Relaxed point defects in Lu3Cu3Sb4 (I-43d)

Each is one defect in a periodic cell, named by the atoms that it adds and removes. Nearby atoms may have rearranged, and its site needn't be the most stable one. Unless it was free, the lattice is the bulk crystal's, which may come from another functional.

One interstitial Lu atom (Cu24Lu25Sb32, charge +4, atomic moments summing to 0.6 μB), loosely relaxed in r2SCAN:
81
Lattice="-9.4443 -9.4443 0 -9.4443 0 -9.4443 0 -9.4443 -9.4443" pbc="T T T"
Lu -17.505 -17.453 -17.399
Sb -12.566 -11.062 -17.227
Cu -10.63 -9.361 -16.6
Lu -12.956 -14.159 -16.512
Sb -15.753 -15.741 -15.734
Cu -14.154 -11.833 -15.328
Sb -8.696 -10.094 -14.995
Lu -9.612 -7.015 -14.907
Sb -10.213 -13.472 -14.82
Lu -11.809 -10.583 -14.177
Cu -7.039 -8.27 -14.243
Cu -11.851 -15.363 -14.134
Lu -16.55 -12.959 -14.142
Sb -14.85 -10.185 -13.453
Sb -13.443 -13.436 -13.405
Sb -5.458 -10.188 -13.388
Cu -9.469 -11.775 -13.013
Lu -14.175 -16.534 -12.913
Sb -11.074 -17.259 -12.529
Sb -7.811 -6.368 -12.486
Sb -11.142 -7.848 -12.439
Cu -15.37 -14.158 -11.815
Lu -10.624 -14.211 -11.794
Cu -13.038 -9.473 -11.758
Lu -8.269 -9.417 -11.811
Cu -3.561 -9.439 -11.778
Lu -10.502 -4.793 -11.784
Sb -7.851 -12.462 -11.114
Sb -17.255 -12.552 -11.046
Sb -11.069 -11.065 -11.043
Cu -9.375 -16.631 -10.587
Lu -14.189 -11.815 -10.592
Cu -9.453 -7.124 -10.575
Lu -4.794 -11.792 -10.463
Sb -13.485 -14.865 -10.158
Sb -5.52 -8.687 -10.181
Sb -13.401 -5.466 -10.164
Sb -15.039 -8.698 -10.075
Lu -6.988 -14.908 -9.563
Cu -11.759 -13.043 -9.461
Cu -16.616 -10.631 -9.353
Cu -7.128 -10.602 -9.435
Lu -11.848 -8.289 -9.406
Lu -2.593 -7.979 -9.439
Lu -7.113 -5.868 -9.411
Cu -11.795 -3.558 -9.412
Sb -10.116 -15.029 -8.656
Sb -8.7 -8.694 -8.67
Sb -10.21 -5.51 -8.666
Cu -14.26 -7.047 -8.259
Lu -9.425 -11.831 -8.24
Cu -4.818 -7.036 -8.215
Lu -9.49 -2.585 -7.909
Sb -6.368 -12.514 -7.765
Sb -12.468 -11.139 -7.821
Sb -6.362 -3.11 -7.79
Cu -10.608 -9.441 -7.109
Lu -5.89 -9.443 -7.09
Cu -8.281 -14.254 -7.04
Lu -14.919 -9.591 -6.996
Cu -8.257 -4.816 -7.016
Lu -3.518 -4.74 -7.05
Sb -12.518 -7.792 -6.348
Sb -3.126 -7.805 -6.312
Sb -6.319 -6.306 -6.282
Lu -9.448 -7.109 -5.84
Cu -4.663 -2.441 -5.846
Sb -8.691 -10.196 -5.48
Sb -10.196 -13.4 -5.445
Lu -11.785 -10.499 -4.766
Cu -7.026 -8.243 -4.797
Lu -7.078 -3.541 -4.708
Cu -2.457 -5.854 -4.641
Sb -3.936 -3.917 -3.901
Cu -9.436 -11.793 -3.532
Lu -4.729 -7.059 -3.509
Sb -7.817 -6.352 -3.079
Lu -7.94 -9.465 -2.559
Cu -5.868 -4.658 -2.426
Sb -1.861 -1.865 -1.824
Sb -0.189 -0.21 -0.167

One interstitial Lu atom (Cu24Lu25Sb32, charge +2, atomic moments summing to 1.8 μB), loosely relaxed in r2SCAN:
81
Lattice="-9.4443 -9.4443 0 -9.4443 0 -9.4443 0 -9.4443 -9.4443" pbc="T T T"
Lu -17.495 -17.466 -17.457
Sb -12.56 -11.072 -17.224
Cu -10.624 -9.375 -16.583
Lu -12.968 -14.169 -16.512
Sb -15.769 -15.755 -15.738
Cu -14.157 -11.837 -15.329
Sb -8.694 -10.129 -14.974
Lu -9.6 -7.041 -14.928
Sb -10.209 -13.472 -14.817
Lu -16.55 -12.969 -14.151
Lu -11.803 -10.589 -14.172
Cu -7.057 -8.275 -14.223
Cu -11.849 -15.363 -14.138
Sb -14.846 -10.186 -13.452
Sb -13.442 -13.436 -13.406
Sb -5.468 -10.19 -13.381
Cu -9.476 -11.774 -12.999
Lu -14.181 -16.537 -12.93
Sb -11.079 -17.258 -12.533
Sb -7.815 -6.363 -12.486
Sb -11.135 -7.846 -12.442
Cu -15.369 -14.158 -11.817
Lu -10.618 -14.203 -11.781
Cu -13.031 -9.474 -11.762
Lu -8.283 -9.433 -11.821
Cu -3.563 -9.437 -11.78
Lu -10.511 -4.796 -11.78
Sb -17.257 -12.547 -11.052
Sb -7.847 -12.467 -11.106
Sb -11.078 -11.068 -11.047
Cu -9.379 -16.59 -10.61
Lu -14.194 -11.803 -10.58
Cu -9.451 -7.123 -10.572
Lu -4.801 -11.796 -10.459
Sb -13.484 -14.854 -10.158
Sb -5.505 -8.683 -10.175
Sb -13.404 -5.468 -10.163
Sb -15.009 -8.698 -10.096
Lu -7.017 -14.953 -9.566
Cu -11.767 -13.03 -9.456
Cu -16.604 -10.629 -9.354
Cu -7.127 -10.599 -9.432
Lu -11.854 -8.292 -9.407
Lu -2.567 -7.952 -9.442
Lu -7.108 -5.862 -9.41
Cu -11.794 -3.561 -9.405
Sb -10.129 -14.999 -8.675
Sb -8.7 -8.694 -8.668
Sb -10.204 -5.506 -8.661
Cu -14.245 -7.053 -8.258
Lu -9.433 -11.84 -8.25
Cu -4.81 -7.034 -8.217
Lu -9.46 -2.576 -7.898
Sb -6.37 -12.522 -7.768
Sb -12.482 -11.128 -7.818
Sb -6.333 -3.12 -7.791
Cu -10.605 -9.443 -7.107
Lu -5.882 -9.448 -7.089
Cu -8.289 -14.249 -7.041
Lu -14.976 -9.582 -6.99
Cu -8.248 -4.822 -7.013
Lu -3.497 -4.738 -7.045
Sb -12.526 -7.798 -6.345
Sb -3.126 -7.811 -6.309
Sb -6.304 -6.308 -6.28
Lu -9.445 -7.111 -5.832
Cu -4.653 -2.445 -5.844
Sb -8.69 -10.194 -5.468
Sb -10.195 -13.406 -5.44
Lu -11.795 -10.496 -4.773
Cu -7.022 -8.244 -4.798
Lu -7.083 -3.516 -4.718
Cu -2.455 -5.867 -4.64
Sb -3.929 -3.918 -3.901
Cu -9.437 -11.793 -3.53
Lu -4.743 -7.058 -3.471
Sb -7.811 -6.322 -3.101
Lu -7.927 -9.428 -2.531
Cu -5.872 -4.638 -2.433
Sb -1.871 -1.87 -1.826
Sb -0.214 -0.224 -0.179

One interstitial Cu atom (Cu25Lu24Sb32, charge +1), loosely relaxed in r2SCAN:
81
Lattice="-9.4443 -9.4443 0 -9.4443 0 -9.4443 0 -9.4443 -9.4443" pbc="T T T"
Sb -18.301 -18.293 -18.267
Sb -12.577 -11.071 -17.266
Cu -16.903 -16.881 -16.883
Lu -12.878 -14.15 -16.534
Cu -10.666 -9.465 -16.522
Sb -15.53 -15.536 -15.506
Cu -14.168 -11.83 -15.341
Lu -9.595 -7.113 -15.165
Sb -10.206 -13.433 -14.897
Sb -8.703 -10.201 -14.921
Cu -7.067 -8.237 -14.279
Cu -11.842 -15.368 -14.154
Lu -16.566 -12.889 -14.133
Lu -11.823 -10.617 -14.148
Sb -13.419 -13.412 -13.387
Sb -14.927 -10.197 -13.411
Sb -5.486 -10.195 -13.426
Cu -9.47 -11.805 -12.987
Lu -14.164 -16.558 -12.842
Sb -11.079 -17.295 -12.545
Sb -11.109 -7.85 -12.509
Sb -7.851 -6.353 -12.54
Cu -15.369 -14.161 -11.817
Lu -10.655 -14.184 -11.803
Cu -13.017 -9.476 -11.787
Cu -3.562 -9.493 -11.802
Lu -8.252 -9.436 -11.828
Lu -10.649 -4.74 -11.805
Sb -17.296 -12.569 -11.052
Sb -7.85 -12.532 -11.082
Sb -11.068 -11.069 -11.043
Cu -9.472 -16.538 -10.635
Lu -14.175 -11.819 -10.584
Lu -4.74 -11.824 -10.589
Cu -9.469 -7.112 -10.614
Sb -13.437 -14.927 -10.168
Sb -14.96 -8.7 -10.175
Sb -5.502 -8.722 -10.177
Sb -13.45 -5.487 -10.168
Lu -7.103 -15.181 -9.566
Cu -16.55 -10.663 -9.46
Cu -7.122 -10.639 -9.456
Cu -11.809 -3.554 -9.47
Cu -11.793 -13.011 -9.449
Lu -11.861 -8.274 -9.418
Lu -2.431 -8.27 -9.445
Lu -7.106 -5.916 -9.448
Sb -10.193 -14.948 -8.674
Sb -8.729 -8.721 -8.698
Sb -10.206 -5.494 -8.702
Cu -4.761 -7.101 -8.251
Lu -9.446 -11.847 -8.213
Cu -14.294 -7.071 -8.215
Lu -9.476 -2.419 -8.214
Sb -6.364 -12.564 -7.818
Sb -12.548 -11.098 -7.82
Sb -6.355 -3.152 -7.83
Lu -15.237 -9.598 -7.078
Cu -10.645 -9.462 -7.098
Lu -5.953 -9.475 -7.084
Cu -8.285 -4.766 -7.088
Lu -3.529 -4.748 -7.078
Cu -8.24 -14.293 -7.049
Sb -3.155 -7.853 -6.331
Sb -12.571 -7.841 -6.337
Sb -6.359 -6.357 -6.331
Lu -9.476 -7.11 -5.88
Cu -4.713 -2.426 -5.885
Sb -10.2 -13.448 -5.459
Sb -8.729 -10.204 -5.463
Lu -11.822 -10.618 -4.714
Cu -7.092 -8.278 -4.744
Cu -2.434 -5.913 -4.701
Lu -7.112 -3.558 -4.731
Sb -3.987 -3.981 -3.96
Cu -9.487 -11.817 -3.527
Lu -4.756 -7.101 -3.496
Sb -7.861 -6.351 -3.12
Lu -8.241 -9.464 -2.4
Cu -5.913 -4.705 -2.416
Sb -1.631 -1.629 -1.604

Sb in place of one Cu atom (Cu23Lu24Sb33, charge +4), relaxed in r2SCAN:
80
Lattice="-9.4443 -9.4443 0 -9.4443 0 -9.4443 0 -9.4443 -9.4443" pbc="T T T"
Sb -18.169 -18.139 -18.149
Sb -12.535 -11.055 -17.281
Lu -12.95 -14.113 -16.56
Cu -10.624 -9.442 -16.538
Sb -15.775 -15.821 -15.765
Cu -14.144 -11.828 -15.345
Lu -9.452 -7.097 -15.345
Sb -10.221 -13.406 -14.909
Sb -8.717 -10.21 -14.904
Cu -11.834 -15.368 -14.182
Lu -16.505 -13.103 -14.178
Lu -11.792 -10.605 -14.175
Cu -7.097 -8.27 -14.161
Sb -13.408 -13.432 -13.429
Sb -14.916 -10.211 -13.444
Sb -5.501 -10.196 -13.406
Cu -9.476 -11.814 -12.964
Lu -14.198 -16.532 -12.86
Sb -11.07 -17.302 -12.568
Sb -11.026 -7.827 -12.574
Sb -7.839 -6.34 -12.549
Lu -8.267 -9.461 -11.852
Cu -15.347 -14.159 -11.83
Lu -10.678 -14.165 -11.809
Cu -3.547 -9.475 -11.817
Cu -12.991 -9.439 -11.825
Lu -10.594 -4.727 -11.805
Sb -7.817 -12.551 -11.078
Sb -17.289 -12.544 -11.081
Sb -11.072 -11.029 -11.028
Lu -14.201 -11.811 -10.715
Cu -9.472 -16.524 -10.638
Lu -4.691 -11.836 -10.62
Cu -9.413 -7.087 -10.612
Sb -13.407 -14.898 -10.186
Sb -14.955 -8.698 -10.212
Sb -5.474 -8.678 -10.176
Sb -13.438 -5.446 -10.184
Lu -11.917 -8.08 -9.605
Lu -7.119 -15.329 -9.472
Cu -11.815 -12.968 -9.451
Cu -7.008 -10.678 -9.483
Cu -16.554 -10.633 -9.478
Lu -7.035 -5.777 -9.457
Cu -11.767 -3.558 -9.465
Lu -2.358 -8.281 -9.441
Sb -8.388 -8.649 -8.826
Sb -10.216 -14.933 -8.709
Sb -10.173 -5.497 -8.673
Lu -9.341 -11.952 -8.385
Cu -14.255 -7.07 -8.317
Cu -4.695 -7.065 -8.269
Lu -9.455 -2.361 -8.243
Sb -12.86 -11.19 -7.855
Sb -6.293 -12.571 -7.834
Sb -6.337 -3.102 -7.838
Cu -8.248 -14.192 -7.117
Lu -15.501 -9.466 -7.085
Sb -10.631 -9.425 -7.137
Lu -5.772 -9.448 -7.089
Lu -3.519 -4.756 -7.052
Cu -8.268 -4.741 -7.079
Sb -3.087 -7.824 -6.328
Sb -12.843 -7.707 -6.308
Sb -6.297 -6.321 -6.345
Cu -4.814 -2.402 -5.837
Lu -9.341 -6.952 -5.677
Sb -10.18 -13.396 -5.496
Sb -8.417 -10.216 -5.348
Cu -6.976 -8.209 -4.712
Cu -2.332 -5.888 -4.731
Lu -7.133 -3.579 -4.694
Lu -11.891 -10.773 -4.599
Sb -3.987 -4.001 -3.965
Cu -9.426 -11.804 -3.566
Lu -4.677 -7.059 -3.516
Sb -7.814 -6.337 -3.077
Cu -5.903 -4.72 -2.37
Lu -8.262 -9.408 -2.323
Sb -1.587 -1.626 -1.605

Sb in place of one Cu atom (Cu23Lu24Sb33, charge +2), loosely relaxed in r2SCAN:
80
Lattice="-9.4443 -9.4443 0 -9.4443 0 -9.4443 0 -9.4443 -9.4443" pbc="T T T"
Sb -18.168 -18.144 -18.145
Sb -12.544 -11.081 -17.284
Lu -12.988 -14.162 -16.564
Cu -10.632 -9.456 -16.551
Sb -15.829 -15.792 -15.795
Cu -14.15 -11.841 -15.352
Lu -9.462 -7.082 -15.358
Sb -10.26 -13.368 -14.91
Sb -8.713 -10.217 -14.936
Cu -11.876 -15.363 -14.177
Lu -16.506 -13.13 -14.183
Lu -11.8 -10.597 -14.178
Cu -7.099 -8.272 -14.199
Sb -13.43 -13.43 -13.417
Sb -14.893 -10.227 -13.427
Sb -5.492 -10.206 -13.434
Cu -9.474 -11.813 -12.98
Lu -14.218 -16.54 -12.89
Sb -11.074 -17.296 -12.56
Sb -11.049 -7.845 -12.554
Sb -7.856 -6.356 -12.553
Lu -8.262 -9.49 -11.897
Cu -3.543 -9.493 -11.855
Cu -15.36 -14.185 -11.818
Lu -10.68 -14.167 -11.806
Cu -12.995 -9.468 -11.816
Lu -10.612 -4.744 -11.805
Sb -17.289 -12.57 -11.071
Sb -7.835 -12.567 -11.086
Sb -11.075 -11.059 -11.035
Cu -9.476 -16.523 -10.616
Lu -4.681 -11.855 -10.622
Lu -14.202 -11.841 -10.645
Cu -9.45 -7.092 -10.619
Sb -13.422 -14.931 -10.205
Sb -14.966 -8.718 -10.221
Sb -5.449 -8.717 -10.193
Sb -13.423 -5.483 -10.194
Cu -11.821 -13.005 -9.473
Cu -7.002 -10.715 -9.515
Cu -16.563 -10.645 -9.475
Lu -11.933 -8.257 -9.519
Cu -11.769 -3.577 -9.466
Lu -7.118 -15.288 -9.438
Lu -2.361 -8.298 -9.449
Lu -7.058 -5.802 -9.441
Sb -8.338 -8.673 -8.935
Sb -10.215 -14.904 -8.703
Sb -10.206 -5.532 -8.659
Lu -9.477 -11.761 -8.3
Cu -14.276 -7.081 -8.318
Cu -4.698 -7.087 -8.275
Lu -9.451 -2.377 -8.269
Sb -12.7 -11.123 -7.898
Sb -6.338 -12.568 -7.831
Sb -6.331 -3.115 -7.834
Cu -8.303 -14.137 -7.12
Lu -15.44 -9.472 -7.112
Lu -5.802 -9.461 -7.088
Cu -8.287 -4.714 -7.093
Lu -3.546 -4.732 -7.089
Sb -10.342 -8.982 -6.942
Sb -12.862 -7.761 -6.297
Sb -3.093 -7.831 -6.337
Sb -6.305 -6.329 -6.347
Cu -4.769 -2.383 -5.896
Sb -10.198 -13.384 -5.479
Lu -9.271 -6.776 -5.49
Sb -8.377 -10.299 -5.324
Lu -11.855 -10.728 -4.724
Cu -6.98 -8.235 -4.692
Cu -2.347 -5.895 -4.739
Lu -7.112 -3.559 -4.724
Sb -3.977 -3.985 -3.984
Cu -9.435 -11.829 -3.545
Lu -4.677 -7.072 -3.516
Sb -7.763 -6.338 -3.003
Cu -5.884 -4.704 -2.371
Lu -8.275 -9.425 -2.329
Sb -1.605 -1.629 -1.627

Sb in place of one Cu atom (Cu23Lu24Sb33, charge +3, atomic moments summing to 0.6 μB), relaxed in r2SCAN:
80
Lattice="-9.4443 -9.4443 0 -9.4443 0 -9.4443 0 -9.4443 -9.4443" pbc="T T T"
Sb -18.168 -18.139 -18.146
Sb -12.536 -11.067 -17.281
Lu -12.971 -14.137 -16.552
Cu -10.627 -9.447 -16.543
Sb -15.815 -15.8 -15.781
Cu -14.147 -11.834 -15.347
Lu -9.461 -7.086 -15.347
Sb -10.231 -13.398 -14.911
Sb -8.716 -10.215 -14.919
Cu -11.852 -15.363 -14.176
Lu -16.502 -13.131 -14.182
Lu -11.795 -10.602 -14.175
Cu -7.104 -8.268 -14.177
Sb -13.42 -13.427 -13.418
Sb -14.904 -10.215 -13.437
Sb -5.499 -10.198 -13.415
Cu -9.476 -11.817 -12.972
Lu -14.214 -16.532 -12.885
Sb -11.075 -17.297 -12.564
Sb -11.038 -7.833 -12.561
Sb -7.849 -6.347 -12.546
Lu -8.261 -9.477 -11.875
Cu -15.354 -14.17 -11.817
Lu -10.681 -14.164 -11.808
Cu -3.548 -9.476 -11.827
Cu -12.995 -9.448 -11.819
Lu -10.603 -4.735 -11.802
Sb -17.29 -12.556 -11.071
Sb -7.819 -12.561 -11.086
Sb -11.073 -11.035 -11.032
Lu -14.209 -11.82 -10.694
Cu -9.472 -16.523 -10.631
Lu -4.68 -11.846 -10.629
Cu -9.431 -7.094 -10.611
Sb -13.412 -14.905 -10.19
Sb -14.963 -8.7 -10.216
Sb -5.459 -8.689 -10.18
Sb -13.434 -5.46 -10.188
Lu -11.936 -8.143 -9.563
Lu -7.122 -15.31 -9.458
Cu -11.818 -12.966 -9.452
Cu -6.989 -10.696 -9.506
Cu -16.556 -10.634 -9.475
Cu -11.767 -3.568 -9.461
Lu -2.357 -8.285 -9.442
Lu -7.044 -5.795 -9.447
Sb -8.357 -8.671 -8.881
Sb -10.219 -14.916 -8.712
Sb -10.185 -5.513 -8.664
Lu -9.372 -11.887 -8.377
Cu -14.271 -7.066 -8.312
Cu -4.693 -7.068 -8.268
Lu -9.449 -2.371 -8.251
Sb -12.783 -11.131 -7.862
Sb -6.309 -12.574 -7.837
Sb -6.321 -3.1 -7.837
Cu -8.281 -14.168 -7.119
Lu -15.475 -9.453 -7.09
Lu -5.776 -9.452 -7.089
Sb -10.495 -9.285 -7.06
Cu -8.272 -4.736 -7.083
Lu -3.522 -4.737 -7.068
Sb -3.089 -7.824 -6.331
Sb -12.865 -7.724 -6.286
Sb -6.303 -6.326 -6.343
Cu -4.789 -2.385 -5.86
Lu -9.338 -6.916 -5.624
Sb -10.192 -13.385 -5.49
Sb -8.379 -10.282 -5.341
Cu -6.988 -8.226 -4.712
Cu -2.339 -5.889 -4.732
Lu -7.124 -3.574 -4.71
Lu -11.877 -10.744 -4.634
Sb -3.983 -3.993 -3.974
Cu -9.43 -11.819 -3.554
Lu -4.681 -7.068 -3.522
Sb -7.803 -6.337 -3.062
Cu -5.897 -4.72 -2.375
Lu -8.269 -9.415 -2.329
Sb -1.594 -1.626 -1.608

Sb in place of one Cu atom (Cu23Lu24Sb33, charge +1, atomic moments summing to 0.6 μB), loosely relaxed in r2SCAN:
80
Lattice="-9.4443 -9.4443 0 -9.4443 0 -9.4443 0 -9.4443 -9.4443" pbc="T T T"
Sb -18.167 -18.148 -18.148
Sb -12.544 -11.081 -17.286
Lu -12.994 -14.163 -16.561
Cu -10.632 -9.459 -16.552
Sb -15.837 -15.787 -15.8
Cu -14.149 -11.837 -15.353
Lu -9.462 -7.079 -15.363
Sb -10.261 -13.374 -14.901
Sb -8.714 -10.215 -14.934
Cu -11.869 -15.358 -14.17
Lu -16.499 -13.13 -14.184
Lu -11.799 -10.597 -14.171
Cu -7.102 -8.271 -14.202
Sb -13.433 -13.425 -13.412
Sb -14.869 -10.22 -13.416
Sb -5.488 -10.205 -13.437
Cu -9.471 -11.809 -12.978
Lu -14.221 -16.544 -12.907
Sb -11.064 -17.297 -12.568
Sb -7.855 -6.353 -12.553
Sb -11.042 -7.841 -12.548
Lu -8.249 -9.486 -11.886
Cu -3.529 -9.493 -11.874
Cu -15.36 -14.185 -11.814
Lu -10.677 -14.167 -11.801
Cu -12.976 -9.469 -11.803
Lu -10.614 -4.739 -11.807
Sb -17.292 -12.575 -11.068
Sb -7.836 -12.57 -11.084
Sb -11.06 -11.057 -11.021
Cu -9.473 -16.524 -10.617
Lu -14.2 -11.839 -10.643
Lu -4.686 -11.846 -10.63
Cu -9.456 -7.092 -10.615
Sb -13.423 -14.942 -10.215
Sb -14.958 -8.719 -10.215
Sb -5.438 -8.724 -10.211
Sb -13.427 -5.48 -10.195
Cu -11.829 -13.016 -9.477
Cu -7.016 -10.711 -9.512
Cu -16.563 -10.65 -9.471
Lu -11.928 -8.263 -9.493
Lu -2.36 -8.302 -9.458
Cu -11.775 -3.57 -9.471
Lu -7.119 -15.283 -9.434
Lu -7.065 -5.801 -9.436
Sb -8.308 -8.635 -8.918
Sb -10.214 -14.899 -8.701
Sb -10.229 -5.535 -8.659
Lu -9.525 -11.727 -8.265
Cu -14.276 -7.074 -8.313
Cu -4.699 -7.097 -8.282
Lu -9.45 -2.387 -8.271
Sb -12.729 -11.143 -7.916
Sb -6.345 -12.564 -7.832
Sb -6.358 -3.132 -7.833
Cu -8.312 -14.124 -7.121
Lu -15.432 -9.476 -7.111
Lu -5.806 -9.463 -7.09
Cu -8.304 -4.725 -7.09
Lu -3.582 -4.731 -7.099
Sb -10.319 -8.988 -6.93
Sb -12.871 -7.753 -6.281
Sb -3.092 -7.831 -6.341
Sb -6.306 -6.332 -6.343
Cu -4.782 -2.391 -5.901
Sb -10.2 -13.381 -5.482
Lu -9.276 -6.794 -5.49
Sb -8.347 -10.318 -5.313
Lu -11.84 -10.704 -4.772
Cu -6.965 -8.24 -4.683
Cu -2.348 -5.892 -4.748
Lu -7.112 -3.562 -4.726
Sb -3.978 -3.986 -3.99
Cu -9.437 -11.827 -3.55
Lu -4.665 -7.076 -3.51
Sb -7.758 -6.342 -3.008
Cu -5.883 -4.703 -2.374
Lu -8.256 -9.433 -2.335
Sb -1.609 -1.627 -1.639

Lu in place of one Sb atom (Cu24Lu25Sb31, charge +2, atomic moments summing to 1.1 μB), relaxed in r2SCAN:
80
Lattice="-9.4443 -9.4443 0 -9.4443 0 -9.4443 0 -9.4443 -9.4443" pbc="T T T"
Lu -17.855 -17.819 -17.852
Sb -12.547 -11.053 -17.251
Lu -12.987 -14.161 -16.571
Cu -10.639 -9.369 -16.538
Sb -15.924 -15.918 -15.919
Cu -14.198 -11.824 -15.356
Sb -8.701 -10.159 -14.999
Lu -9.586 -7.062 -15.018
Sb -10.203 -13.435 -14.931
Cu -11.829 -15.354 -14.211
Lu -16.574 -13.023 -14.172
Lu -11.839 -10.663 -14.152
Cu -7.066 -8.314 -14.218
Sb -13.461 -13.463 -13.466
Sb -14.922 -10.189 -13.439
Sb -5.441 -10.214 -13.413
Lu -14.166 -16.566 -12.98
Cu -9.455 -11.801 -13.034
Sb -11.051 -17.26 -12.565
Sb -11.118 -7.835 -12.49
Sb -7.816 -6.366 -12.537
Cu -15.355 -14.191 -11.832
Lu -10.67 -14.166 -11.844
Cu -13.027 -9.47 -11.804
Cu -3.519 -9.455 -11.818
Lu -8.276 -9.44 -11.833
Lu -10.605 -4.71 -11.796
Sb -7.835 -12.486 -11.118
Sb -11.059 -11.069 -11.068
Sb -17.242 -12.541 -11.046
Cu -9.383 -16.536 -10.656
Lu -14.141 -11.848 -10.653
Lu -4.704 -11.776 -10.598
Cu -9.447 -7.089 -10.618
Sb -13.429 -14.933 -10.197
Sb -15.005 -8.706 -10.164
Sb -5.458 -8.707 -10.194
Sb -13.413 -5.439 -10.213
Lu -7.043 -15.006 -9.597
Cu -11.776 -13.03 -9.464
Cu -7.094 -10.614 -9.47
Cu -11.791 -3.523 -9.46
Cu -16.522 -10.642 -9.38
Lu -11.838 -8.256 -9.441
Lu -2.349 -8.293 -9.448
Lu -7.074 -5.918 -9.434
Sb -10.158 -14.994 -8.719
Sb -8.708 -8.704 -8.71
Sb -10.186 -5.454 -8.714
Cu -14.224 -7.071 -8.32
Cu -4.709 -7.107 -8.266
Lu -9.432 -11.812 -8.243
Lu -9.452 -2.345 -8.226
Sb -6.368 -12.545 -7.816
Sb -12.498 -11.107 -7.838
Sb -6.298 -3.136 -7.838
Cu -8.321 -14.228 -7.092
Cu -10.619 -9.44 -7.108
Lu -5.933 -9.449 -7.091
Lu -3.532 -4.76 -7.09
Cu -8.265 -4.726 -7.112
Lu -15.043 -9.583 -7.033
Sb -12.544 -7.809 -6.374
Sb -3.133 -7.835 -6.305
Sb -6.337 -6.339 -6.346
Lu -9.436 -7.084 -5.9
Cu -4.66 -2.428 -5.884
Sb -10.208 -13.42 -5.455
Sb -8.699 -10.186 -5.462
Lu -7.086 -3.554 -4.764
Lu -11.772 -10.596 -4.71
Cu -7.08 -8.26 -4.734
Cu -2.431 -5.885 -4.686
Sb -3.95 -3.953 -3.957
Cu -9.43 -11.809 -3.529
Lu -4.754 -7.078 -3.522
Sb -7.826 -6.307 -3.143
Cu -5.881 -4.659 -2.448
Lu -8.268 -9.442 -2.349
Sb -1.59 -1.6 -1.599

Lu in place of one Sb atom (Cu24Lu25Sb31, charge -2, atomic moments summing to 1.2 μB), loosely relaxed in r2SCAN:
80
Lattice="-9.4443 -9.4443 0 -9.4443 0 -9.4443 0 -9.4443 -9.4443" pbc="T T T"
Lu -17.852 -17.837 -17.834
Sb -12.569 -11.059 -17.23
Lu -12.991 -14.164 -16.571
Cu -10.657 -9.379 -16.544
Sb -15.908 -15.901 -15.906
Cu -14.2 -11.829 -15.35
Lu -9.596 -7.075 -15.102
Sb -8.71 -10.167 -14.979
Sb -10.22 -13.41 -14.931
Cu -11.838 -15.349 -14.21
Lu -16.567 -13.009 -14.173
Lu -11.829 -10.65 -14.174
Cu -7.077 -8.303 -14.218
Sb -13.466 -13.462 -13.466
Sb -14.921 -10.213 -13.414
Sb -5.449 -10.208 -13.403
Lu -14.169 -16.568 -12.981
Cu -9.453 -11.797 -13.018
Sb -11.057 -17.232 -12.558
Sb -11.094 -7.825 -12.49
Sb -7.828 -6.358 -12.54
Cu -15.353 -14.202 -11.844
Lu -10.677 -14.175 -11.842
Cu -13.002 -9.461 -11.807
Lu -8.269 -9.434 -11.837
Cu -3.506 -9.446 -11.8
Lu -10.597 -4.695 -11.784
Sb -17.222 -12.559 -11.051
Sb -7.825 -12.486 -11.106
Sb -11.059 -11.065 -11.069
Cu -9.382 -16.541 -10.653
Lu -14.16 -11.836 -10.68
Lu -4.696 -11.777 -10.574
Cu -9.444 -7.077 -10.601
Sb -13.415 -14.932 -10.212
Sb -14.97 -8.726 -10.166
Sb -5.442 -8.691 -10.189
Sb -13.408 -5.447 -10.199
Lu -7.079 -15.081 -9.578
Cu -11.776 -13.017 -9.469
Cu -7.088 -10.603 -9.461
Cu -16.526 -10.657 -9.371
Lu -11.84 -8.263 -9.44
Lu -2.255 -8.26 -9.41
Lu -7.066 -5.884 -9.429
Cu -11.781 -3.509 -9.448
Sb -10.165 -14.983 -8.71
Sb -8.698 -8.694 -8.698
Sb -10.191 -5.445 -8.688
Cu -14.21 -7.087 -8.308
Cu -4.698 -7.091 -8.268
Lu -9.431 -11.831 -8.249
Lu -9.409 -2.238 -8.221
Sb -6.358 -12.544 -7.821
Sb -12.499 -11.097 -7.826
Sb -6.264 -3.174 -7.834
Cu -8.313 -14.207 -7.088
Lu -15.106 -9.588 -7.063
Cu -10.604 -9.441 -7.093
Lu -5.9 -9.438 -7.078
Cu -8.272 -4.712 -7.1
Lu -3.513 -4.747 -7.089
Sb -12.545 -7.82 -6.364
Sb -3.173 -7.832 -6.264
Sb -6.33 -6.339 -6.332
Lu -9.438 -7.077 -5.86
Cu -4.653 -2.424 -5.874
Sb -10.208 -13.394 -5.445
Sb -8.685 -10.186 -5.436
Lu -7.09 -3.555 -4.76
Lu -11.774 -10.576 -4.702
Cu -7.077 -8.268 -4.705
Cu -2.423 -5.872 -4.669
Sb -3.946 -3.941 -3.938
Cu -9.429 -11.788 -3.505
Lu -4.753 -7.08 -3.506
Sb -7.838 -6.274 -3.152
Cu -5.883 -4.652 -2.429
Lu -8.227 -9.419 -2.23
Sb -1.575 -1.58 -1.577
